Relaxed crystal structures

La2Ni2Ir (Immm), relaxed in r2SCAN+rVV10:
{"group": "Immm", "cell": {"a": 4.577, "b": 4.921, "c": 8.604}, "sites": [["La", "4i", 0, 0, 0.3055], ["Ni", "4g", 0, 0.2456, 0], ["Ir", "2b", 0, 0.5, 0.5]]}

La2Ni2Ag (Cmmm), relaxed in r2SCAN+rVV10:
{"group": "Cmmm", "cell": {"a": 3.993, "b": 14.032, "c": 3.842}, "sites": [["La", "4i", 0, 0.1336, 0], ["Ni", "4j", 0, 0.3009, 0.5], ["Ag", "2c", 0.5, 0, 0.5]]}

LuNi2Ge2 (I4/mmm), relaxed in r2SCAN+rVV10:
{"group": "I4/mmm", "cell": {"a": 3.972, "c": 9.658}, "sites": [["Lu", "2a", 0, 0, 0], ["Ni", "4d", 0, 0.5, 0.25], ["Ge", "4e", 0, 0, 0.3731]]}

CsNi2As2 (C2/m), relaxed in r2SCAN+rVV10:
{"group": "C2/m", "cell": {"a": 5.328, "b": 6.324, "c": 7.045, "beta": 107.66}, "sites": [["Cs", "2a", 0, 0, 0], ["Ni", "4h", 0, 0.2041, 0.5], ["As", "4i", 0.3641, 0, 0.6413]]}

CsNi2Se2 (C2/m), no spin, relaxed in r2SCAN+rVV10:
{"group": "C2/m", "cell": {"a": 5.546, "b": 5.694, "c": 7.459, "beta": 110.11}, "sites": [["Cs", "2a", 0, 0, 0], ["Ni", "4h", 0, 0.225, 0.5], ["Se", "4i", 0.3559, 0, 0.6789]]}

LaNi2In2 (C2/m), relaxed in r2SCAN+rVV10:
{"group": "C2/m", "cell": {"a": 9.715, "b": 4.278, "c": 5.005, "beta": 103.45}, "sites": [["La", "2a", 0, 0, 0], ["Ni", "4i", 0.2597, 0, 0.8759], ["In", "4i", 0.3443, 0, 0.4146]]}

LaNi2In2 (I4/mmm), relaxed in r2SCAN+rVV10:
{"group": "I4/mmm", "cell": {"a": 4.289, "c": 10.895}, "sites": [["La", "2a", 0, 0, 0], ["In", "4d", 0, 0.5, 0.25], ["Ni", "4e", 0, 0, 0.3942]]}

Lu2Ni2Al (Immm), relaxed in r2SCAN+rVV10:
{"group": "Immm", "cell": {"a": 4.097, "b": 5.254, "c": 8.028}, "sites": [["Lu", "4i", 0, 0, 0.2977], ["Ni", "4g", 0, 0.2676, 0], ["Al", "2b", 0, 0.5, 0.5]]}

La2Ni2Ag (Immm), relaxed in r2SCAN+rVV10:
{"group": "Immm", "cell": {"a": 4.455, "b": 5.661, "c": 8.235}, "sites": [["La", "4i", 0, 0, 0.2945], ["Ni", "4g", 0, 0.283, 0], ["Ag", "2b", 0, 0.5, 0.5]]}

La2Ni2Cu (Immm), relaxed in r2SCAN+rVV10:
{"group": "Immm", "cell": {"a": 4.426, "b": 5.202, "c": 8.358}, "sites": [["La", "4i", 0, 0, 0.307], ["Ni", "4g", 0, 0.2418, 0], ["Cu", "2b", 0, 0.5, 0.5]]}
